Relaxed structures: I4/mcm Mo5Si3(110) on Fm-3m Cu(110)

1 cell of Mo5Si3(110) on 4 of Cu(110), with [001] along [1-10]; the film is strained by +4.8% and +3.2% in the plane and −2.6% along its normal. The learned potential PET-MAD placed the film on the substrate, for up to three pairs of terminations. DFT then relaxed up to 6 Å on each side of the interface, with the rest of the substrate held and the rest of the film rigid, and the same atoms of each slab alone.

The interface (40 Cu, 20 Mo and 12 Si atoms), relaxed in r2SCAN+rVV10:
72
Lattice="-5.0479 0 0 -2.5239 -7.1388 0 0 0 38.4" pbc="T T F"
Cu -6.306 -5.356 6.802
Cu -3.782 -5.356 6.802
Cu -3.782 -1.787 6.802
Cu -1.258 -1.787 6.802
Cu -5.044 -3.571 7.937
Cu -2.52 -3.571 7.937
Cu -5.044 -0.002 7.937
Cu -2.52 -0.002 7.937
Cu -6.305 -5.354 9.235
Cu -3.781 -5.354 9.235
Cu -3.781 -1.784 9.235
Cu -1.257 -1.784 9.235
Cu -5.046 -3.57 10.47
Cu -2.523 -3.57 10.47
Cu -5.046 0 10.47
Cu -2.523 0 10.47
Cu -6.31 -5.354 11.708
Cu -3.786 -5.354 11.708
Cu -3.786 -1.785 11.708
Cu -1.262 -1.785 11.708
Cu -5.046 -3.57 12.968
Cu -2.527 -3.569 12.968
Cu -2.525 0 12.982
Cu -0.001 0 12.985
Cu -6.312 -5.367 14.246
Cu -1.263 -1.773 14.246
Cu -3.789 -5.37 14.256
Cu -3.786 -1.77 14.255
Cu -5.044 -3.57 15.422
Cu -2.532 -3.572 15.423
Cu -2.526 -0.001 15.508
Cu -0.002 -0.001 15.51
Cu -6.311 -5.488 16.829
Cu -3.792 -5.474 16.846
Cu -3.785 -1.669 16.84
Cu -1.265 -1.654 16.827
Cu -5.056 -3.574 17.744
Cu -2.52 -3.566 17.745
Cu -2.527 -0.007 18.314
Cu -0.002 -0.004 18.285
Mo -6.337 -4.989 19.593
Si -3.789 -3.584 19.647
Mo -1.234 -2.159 19.593
Mo -3.755 -6.09 20.505
Mo -3.828 -1.069 20.503
Si -6.301 -5.955 21.826
Si -1.281 -1.202 21.828
Mo -5.049 -3.577 21.889
Mo -2.53 -3.579 21.889
Mo -3.784 -6.089 23.086
Mo -3.797 -1.065 23.084
Si -3.791 -3.578 24.099
Mo -6.33 -5.044 24.163
Mo -1.252 -2.112 24.163
Si -2.529 -0.009 25.141
Si -0.004 -0.009 25.14
Mo -3.793 -5.021 26.121
Mo -3.79 -2.134 26.118
Si -1.267 -3.579 26.218
Mo -6.314 -6.083 27.146
Mo -1.265 -1.076 27.146
Mo -5.054 -3.577 28.435
Mo -2.531 -3.579 28.435
Si -3.795 -5.968 28.46
Si -3.786 -1.187 28.459
Mo -6.319 -6.009 29.804
Mo -1.262 -1.143 29.802
Mo -3.788 -4.969 30.762
Si -6.311 -3.577 30.75
Mo -3.791 -2.173 30.761
Si -2.532 -0.007 31.699
Si -0.008 -0.004 31.711

The strained slab of I4/mcm Mo5Si3(110) alone (20 Mo and 12 Si atoms), relaxed in r2SCAN+rVV10:
32
Lattice="-5.0479 0 0 -2.5239 -7.1388 0 0 0 25.6" pbc="T T F"
Si -3.791 -3.582 6.646
Mo -6.31 -4.758 6.844
Mo -1.274 -2.402 6.842
Mo -3.761 -6.006 7.814
Mo -3.822 -1.158 7.813
Si -6.308 -5.981 8.965
Si -1.276 -1.184 8.966
Mo -5.05 -3.592 9.069
Mo -2.534 -3.571 9.07
Mo -3.779 -6.092 10.293
Mo -3.804 -1.071 10.293
Mo -6.324 -5.055 11.337
Si -3.793 -3.582 11.299
Mo -1.259 -2.107 11.337
Si -2.53 -0.012 12.345
Si -0.005 -0.012 12.343
Mo -3.794 -5.024 13.325
Mo -3.791 -2.137 13.321
Si -1.268 -3.582 13.422
Mo -6.315 -6.086 14.349
Mo -1.267 -1.079 14.35
Mo -5.055 -3.58 15.639
Mo -2.532 -3.582 15.639
Si -3.796 -5.971 15.664
Si -3.788 -1.19 15.662
Mo -6.32 -6.012 17.008
Mo -1.263 -1.146 17.005
Mo -3.79 -4.972 17.965
Si -6.312 -3.58 17.954
Mo -3.792 -2.176 17.965
Si -2.534 -0.01 18.903
Si -0.009 -0.007 18.914

The interface (40 Cu, 20 Mo and 12 Si atoms), relaxed in r2SCAN+rVV10:
72
Lattice="-5.0479 0 0 -2.5239 -7.1388 0 0 0 38.4" pbc="T T F"
Cu -6.306 -5.356 6.719
Cu -3.782 -5.356 6.719
Cu -3.782 -1.787 6.719
Cu -1.258 -1.787 6.719
Cu -5.044 -3.571 7.854
Cu -2.52 -3.571 7.854
Cu -5.044 -0.002 7.854
Cu -2.52 -0.002 7.854
Cu -6.305 -5.354 9.152
Cu -3.781 -5.354 9.152
Cu -3.781 -1.784 9.152
Cu -1.257 -1.784 9.152
Cu -5.046 -3.57 10.387
Cu -2.523 -3.57 10.387
Cu -5.046 0 10.387
Cu -2.523 0 10.387
Cu -6.31 -5.354 11.625
Cu -3.786 -5.354 11.625
Cu -3.786 -1.785 11.625
Cu -1.262 -1.785 11.625
Cu -5.039 -3.569 12.902
Cu -2.537 -3.571 12.904
Cu -2.513 -0.001 12.905
Cu -0.01 -0.006 12.898
Cu -6.319 -5.358 14.037
Cu -3.772 -1.779 14.168
Cu -1.256 -1.785 14.161
Cu -3.796 -5.366 14.301
Cu -5.016 -3.482 15.411
Cu -2.533 -3.502 15.424
Cu -5.028 -0.064 15.417
Cu -2.518 -0.085 15.444
Cu -6.247 -5.336 16.323
Cu -1.264 -1.745 16.811
Cu -3.834 -1.743 16.923
Cu -3.732 -5.914 17.132
Cu -5.031 -3.797 17.825
Cu -2.558 -3.682 17.83
Cu -6.434 -5.728 18.518
Cu -2.49 -0.515 18.622
Si -5.134 -0.554 18.719
Mo -3.843 -5.326 19.819
Si -6.34 -3.868 19.88
Mo -3.831 -2.541 19.875
Mo -1.319 -1.464 20.837
Mo -6.32 -6.495 20.927
Si -3.837 -6.318 22.116
Mo -2.553 -3.987 22.152
Mo -5.103 -3.941 22.155
Si -3.807 -1.622 22.158
Mo -6.339 -6.474 23.441
Mo -1.309 -1.437 23.429
Si -6.353 -3.957 24.393
Mo -3.823 -5.413 24.481
Mo -3.827 -2.517 24.48
Si -5.087 -0.396 25.461
Si -2.562 -0.396 25.459
Mo -6.351 -5.408 26.44
Mo -1.3 -2.521 26.437
Si -3.825 -3.966 26.538
Mo -3.823 -6.468 27.48
Mo -3.826 -1.463 27.48
Mo -2.565 -3.933 28.747
Si -6.322 -6.366 28.769
Mo -5.08 -4 28.753
Si -1.326 -1.564 28.767
Mo -3.644 -6.4 30.129
Mo -4 -1.534 30.123
Mo -6.319 -5.325 30.994
Mo -1.327 -2.599 30.991
Si -3.81 -3.969 31.059
Si -2.565 -0.395 31.786

The strained slab of I4/mcm Mo5Si3(110) alone (20 Mo and 12 Si atoms), relaxed in r2SCAN+rVV10:
32
Lattice="-5.0479 0 0 -2.5239 -7.1388 0 0 0 25.92" pbc="T T F"
Si -5.096 -0.416 6.66
Si -6.359 -3.985 7.313
Mo -3.801 -5.367 7.449
Mo -3.869 -2.604 7.45
Mo -6.158 -6.415 8.324
Mo -1.512 -1.554 8.324
Si -3.82 -6.376 9.663
Mo -2.567 -4.052 9.657
Mo -5.103 -3.917 9.656
Si -3.85 -1.593 9.662
Mo -6.321 -6.466 10.926
Mo -1.348 -1.502 10.925
Si -6.358 -3.985 11.895
Mo -3.833 -5.432 11.977
Mo -3.837 -2.537 11.976
Si -5.097 -0.416 12.957
Si -2.572 -0.416 12.955
Mo -6.361 -5.428 13.936
Mo -1.31 -2.541 13.933
Si -3.835 -3.986 14.034
Mo -3.833 -6.488 14.977
Mo -3.836 -1.482 14.976
Mo -5.09 -4.02 16.249
Mo -2.575 -3.952 16.243
Si -6.332 -6.385 16.265
Si -1.336 -1.584 16.263
Mo -3.654 -6.419 17.625
Mo -4.01 -1.554 17.619
Mo -6.329 -5.345 18.491
Mo -1.337 -2.619 18.487
Si -3.82 -3.988 18.555
Si -2.575 -0.414 19.282

The interface (40 Cu, 20 Mo and 12 Si atoms), relaxed in r2SCAN+rVV10:
72
Lattice="-5.0479 0 0 -2.5239 -7.1388 0 0 0 38.4" pbc="T T F"
Cu -6.306 -5.356 6.901
Cu -3.782 -5.356 6.901
Cu -3.782 -1.787 6.901
Cu -1.258 -1.787 6.901
Cu -5.044 -3.571 8.036
Cu -2.52 -3.571 8.036
Cu -5.044 -0.002 8.036
Cu -2.52 -0.002 8.036
Cu -6.305 -5.354 9.334
Cu -3.781 -5.354 9.334
Cu -3.781 -1.784 9.334
Cu -1.257 -1.784 9.334
Cu -5.046 -3.57 10.569
Cu -2.523 -3.57 10.569
Cu -5.046 0 10.569
Cu -2.523 0 10.569
Cu -6.31 -5.354 11.807
Cu -3.786 -5.354 11.807
Cu -3.786 -1.785 11.807
Cu -1.262 -1.785 11.807
Cu -5.049 -7.133 13.053
Cu -5.048 -3.575 13.053
Cu -2.525 -3.566 13.104
Cu -0.001 -0.003 13.103
Cu -6.326 -5.352 14.339
Cu -3.773 -5.356 14.339
Cu -3.788 -1.785 14.34
Cu -1.264 -1.784 14.34
Cu -5.05 -7.112 15.512
Cu -5.051 -3.595 15.512
Cu -2.526 -7.115 15.673
Cu -2.527 -3.592 15.673
Cu -3.789 -1.785 16.811
Cu -1.266 -1.784 16.814
Cu -6.312 -5.355 16.915
Cu -3.791 -5.352 16.916
Cu -5.05 -3.498 17.909
Cu -2.531 -0.071 17.909
Cu -2.527 -6.953 18.447
Cu -2.529 -3.753 18.447
Si -3.787 -1.783 19.291
Si -1.263 -1.783 19.293
Mo -5.058 -6.676 20.345
Si -2.525 -5.352 20.306
Mo -5.038 -4.028 20.346
Mo -2.53 -2.902 21.264
Mo -5.043 -0.664 21.264
Mo -3.768 -5.364 22.636
Mo -6.33 -5.34 22.635
Si -5.041 -2.973 22.607
Si -2.532 -0.592 22.607
Mo -2.524 -2.828 23.901
Mo -5.049 -0.738 23.901
Si -2.523 -5.353 24.845
Mo -5.047 -6.8 24.947
Mo -5.051 -3.905 24.946
Si -3.786 -1.783 25.925
Si -1.263 -1.783 25.927
Mo -2.525 -6.814 26.913
Mo -2.523 -3.889 26.911
Si -5.052 -5.352 26.961
Mo -5.046 -2.869 27.951
Mo -2.525 -0.698 27.953
Mo -6.306 -5.353 29.202
Mo -3.794 -5.35 29.201
Si -2.524 -2.936 29.262
Si -5.054 -0.629 29.265
Mo -5.044 -2.986 30.469
Mo -2.525 -0.576 30.473
Mo -2.525 -6.525 31.38
Mo -2.52 -4.165 31.379
Si -5.045 -5.352 31.582

The strained slab of I4/mcm Mo5Si3(110) alone (20 Mo and 12 Si atoms), relaxed in r2SCAN+rVV10:
32
Lattice="-5.0479 0 0 -2.5239 -7.1388 0 0 0 25.6" pbc="T T F"
Si -3.786 -1.782 6.71
Si -1.262 -1.781 6.744
Si -2.523 -5.352 7.588
Mo -5.07 -6.739 7.67
Mo -5.025 -3.963 7.669
Mo -2.55 -2.934 8.634
Mo -5.021 -0.631 8.635
Mo -3.772 -5.37 9.947
Mo -6.323 -5.334 9.947
Si -5.047 -2.986 9.937
Si -2.524 -0.579 9.937
Mo -2.538 -2.824 11.234
Mo -5.033 -0.742 11.235
Si -2.522 -5.353 12.176
Mo -5.046 -6.8 12.278
Mo -5.05 -3.905 12.277
Si -3.785 -1.784 13.256
Si -1.262 -1.784 13.258
Mo -2.524 -6.814 14.244
Mo -2.522 -3.889 14.242
Si -5.051 -5.352 14.292
Mo -5.045 -2.87 15.282
Mo -2.524 -0.698 15.284
Mo -6.305 -5.353 16.533
Mo -3.793 -5.351 16.532
Si -2.523 -2.936 16.593
Si -5.053 -0.629 16.596
Mo -5.043 -2.986 17.8
Mo -2.524 -0.576 17.804
Mo -2.524 -6.525 18.711
Mo -2.519 -4.166 18.71
Si -5.045 -5.352 18.914
